Relaxed point defects in CuGeSiP3 (Cm)

Each is one defect in a periodic cell, named by the atoms that it adds and removes. Nearby atoms may have rearranged, and its site needn't be the most stable one. Unless it was free, the lattice is the bulk crystal's, which may come from another functional.

One Cu vacancy (Cu8Ge9P27Si9), relaxed in r2SCAN:
53
Lattice="-10.0797 0 -4.8083 8.4596 -5.5957 -4.8047 6.8395 -22.383 -14.4176" pbc="T T T"
P 7.982 -26.122 -21.177
P 1.817 -24.256 -21.186
Si 5.723 -26.113 -20.944
P 5.163 -24.252 -19.69
Cu 9.123 -26.114 -19.226
Cu 2.944 -24.246 -19.228
P 8.605 -24.253 -18.058
P 2.419 -22.383 -18.065
P -3.723 -20.644 -18.105
Ge 12.573 -26.119 -17.673
Ge 0.143 -22.383 -17.703
Ge 6.335 -24.213 -17.647
P 5.717 -18.663 -16.362
P -0.468 -16.787 -16.37
P 5.745 -22.383 -16.293
Si 9.649 -24.216 -16.096
Si 3.496 -22.383 -16.123
Si 3.47 -18.659 -16.101
P 8.986 -22.383 -14.887
P 2.883 -20.526 -14.883
P 2.879 -16.787 -14.884
Cu 6.838 -18.702 -14.389
Cu 0.662 -16.787 -14.412
P 6.341 -16.787 -13.272
P 0.146 -14.917 -13.253
Ge 10.243 -18.66 -12.858
Ge 4.076 -16.787 -12.856
Ge -2.124 -14.957 -12.842
P 3.437 -14.914 -11.573
P 3.435 -11.191 -11.572
P -2.742 -9.316 -11.558
Si 7.361 -16.787 -11.299
Si 1.19 -14.954 -11.291
Si 1.19 -11.191 -11.296
P 6.783 -14.919 -10.077
P 0.598 -13.068 -10.083
P 0.598 -9.315 -10.083
Cu 4.564 -14.925 -9.615
Cu 4.565 -11.191 -9.613
Cu -1.621 -9.277 -9.584
P -2.103 -7.334 -8.492
P 4.052 -13.058 -8.45
P 4.052 -9.325 -8.45
Ge 1.783 -9.319 -8.053
Ge -4.346 -7.456 -8.064
Ge 7.96 -11.191 -8.047
P 1.143 -7.453 -6.76
Si 5.09 -9.319 -6.488
Si -1.116 -7.461 -6.526
P 4.503 -7.453 -5.27
P -1.677 -5.596 -5.276
Cu 2.283 -7.461 -4.808
P 1.768 -5.596 -3.642

B in place of one Si atom (BCu9Ge9P27Si8, charge -1), loosely relaxed in r2SCAN:
54
Lattice="-10.0797 0 -4.8083 0 11.1915 0 8.4596 5.5957 -4.8047" pbc="T T T"
P -2.133 7.462 -8.452
P -2.134 11.198 -8.447
P -2.131 14.936 -8.45
P -5.02 5.605 -6.769
P -5.019 13.069 -6.757
P 1.159 7.464 -6.744
P -5.016 9.324 -6.75
P 1.157 11.194 -6.75
P 1.162 14.931 -6.74
Si -1.099 7.453 -6.511
Si -1.101 11.176 -6.502
Si -1.096 14.908 -6.509
P 4.559 7.253 -5.409
P 4.552 15.06 -5.388
P -7.85 3.707 -5.286
P -1.676 5.579 -5.287
P -7.848 7.441 -5.284
P -1.676 9.307 -5.278
P 4.509 11.157 -5.291
P -1.675 13.036 -5.283
P -7.821 11.168 -5.246
Cu -3.909 1.855 -4.78
Cu 2.326 3.758 -4.815
Cu -3.909 5.634 -4.816
Cu 2.332 7.474 -4.823
Cu -3.912 9.415 -4.775
Cu 2.28 11.212 -4.803
P -4.413 3.744 -3.653
P 1.767 5.6 -3.64
P -4.413 7.485 -3.648
P 1.756 9.325 -3.632
P 1.749 13.059 -3.626
P -4.27 11.217 -3.424
Ge 5.659 7.456 -3.311
Ge 5.662 14.941 -3.3
Ge -6.678 3.728 -3.245
Ge -0.506 5.602 -3.245
Ge -6.678 7.474 -3.241
Ge -0.532 9.375 -3.213
Ge -6.577 11.198 -3.209
Ge 5.67 11.193 -3.248
Ge -0.54 13.025 -3.215
P -1.132 3.731 -1.946
P -1.13 7.472 -1.947
P -1.309 11.2 -1.903
Si -3.386 3.649 -1.704
Si 2.809 5.581 -1.702
Si -3.386 7.496 -1.696
Si 2.808 9.322 -1.697
B -3.325 11.154 -1.674
Si 2.807 13.029 -1.692
Cu -0.013 0.025 -0.044
Cu -0.001 3.751 -0.006
Cu 0 7.486 -0.005

One interstitial H atom (Cu9Ge9HP27Si9, charge +1), loosely relaxed in r2SCAN:
55
Lattice="-10.0797 0 -4.8083 0 11.1915 0 8.4596 5.5957 -4.8047" pbc="T T T"
H -2.066 4.983 -8.511
P -2.125 7.499 -8.469
P -2.116 11.233 -8.489
P -2.172 14.77 -8.339
P -5.008 5.595 -6.765
P 1.178 7.447 -6.784
P -4.999 9.315 -6.8
P 1.179 11.177 -6.789
P -5.022 13.032 -6.765
P 1.188 14.903 -6.767
Si -1.067 7.424 -6.533
Si -1.07 11.156 -6.546
Si -1.04 14.861 -6.415
P -7.831 3.693 -5.316
P -1.655 5.562 -5.287
P -7.821 7.434 -5.324
P 4.524 7.415 -5.329
P -1.663 9.285 -5.335
P -7.796 11.146 -5.331
P 4.524 11.149 -5.327
P -1.659 12.993 -5.282
P 4.515 14.872 -5.329
Cu 2.303 7.463 -4.851
Cu -3.885 9.333 -4.861
Cu 2.303 11.195 -4.856
Cu -3.881 5.605 -4.835
Cu -3.89 13.057 -4.834
Cu 2.3 14.923 -4.826
P -4.395 3.721 -3.685
P 1.795 5.589 -3.679
P -4.398 7.46 -3.689
P 1.79 9.315 -3.698
P -4.413 11.17 -3.689
P 1.789 13.033 -3.68
Ge -6.658 3.715 -3.284
Ge -0.465 5.577 -3.259
Ge -6.66 7.447 -3.28
Ge 5.679 7.447 -3.29
Ge -0.475 9.302 -3.313
Ge -6.67 11.177 -3.271
Ge 5.688 11.186 -3.29
Ge -0.471 13.044 -3.27
Ge 5.593 14.897 -3.248
P -1.108 3.715 -1.972
P -1.113 7.457 -2.001
P -1.148 11.161 -2.047
Si 2.827 9.286 -1.758
Si -3.363 3.693 -1.742
Si 2.814 5.564 -1.728
Si -3.366 7.418 -1.746
Si -3.387 11.151 -1.747
Si 2.814 13.026 -1.735
Cu 0.107 0.322 -0.287
Cu 0.034 7.509 -0.078
Cu 0.022 3.78 -0.037

One interstitial H atom (Cu9Ge9HP27Si9, charge -1), loosely relaxed in r2SCAN:
55
Lattice="-10.0797 0 -4.8083 0 11.1915 0 8.4596 5.5957 -4.8047" pbc="T T T"
P -2.14 7.481 -8.453
P -2.151 14.929 -8.466
P -2.152 11.208 -8.44
P -5.026 5.582 -6.834
P 1.141 7.469 -6.754
P -5.039 13.084 -6.769
P 1.138 14.923 -6.766
P -5.023 9.313 -6.743
P 1.136 11.203 -6.738
Si -1.115 7.452 -6.504
Si -1.118 11.188 -6.497
Si -1.121 14.92 -6.52
P 4.529 7.444 -5.351
P 4.55 14.762 -5.436
P -7.851 3.725 -5.292
P -1.682 5.585 -5.281
P -7.846 7.424 -5.301
P -1.673 9.314 -5.268
P -7.857 11.171 -5.291
P -1.689 13.054 -5.278
P 4.414 11.123 -5.179
Cu -3.946 5.616 -4.907
Cu 2.335 14.917 -4.872
Cu -3.921 1.92 -4.823
Cu -10.073 3.768 -4.807
Cu -10.057 7.485 -4.805
Cu 2.309 7.486 -4.837
Cu -3.908 9.369 -4.806
Cu 2.208 11.216 -4.764
P -4.441 3.769 -3.657
P 1.816 5.578 -3.702
P -4.451 7.465 -3.713
P -4.419 11.222 -3.658
P 1.763 9.318 -3.645
P 1.744 13.089 -3.639
Ge 5.629 14.908 -3.363
Ge -0.448 5.613 -3.264
Ge -6.685 7.46 -3.26
Ge 5.655 7.467 -3.294
Ge -6.683 11.198 -3.251
Ge -0.519 1.895 -3.232
Ge -6.69 3.744 -3.246
Ge -0.489 9.343 -3.225
Ge 5.654 11.19 -3.215
H -2.822 5.69 -2.521
P -1.049 7.466 -1.955
P -1.103 3.764 -1.944
Si -3.263 7.049 -1.887
P -1.132 11.209 -1.95
Si -3.362 3.813 -1.722
Si 2.815 5.58 -1.744
Si 2.801 9.306 -1.699
Si -3.391 11.122 -1.702
Si 2.792 13.048 -1.703
Cu -0.007 0.031 -0.008
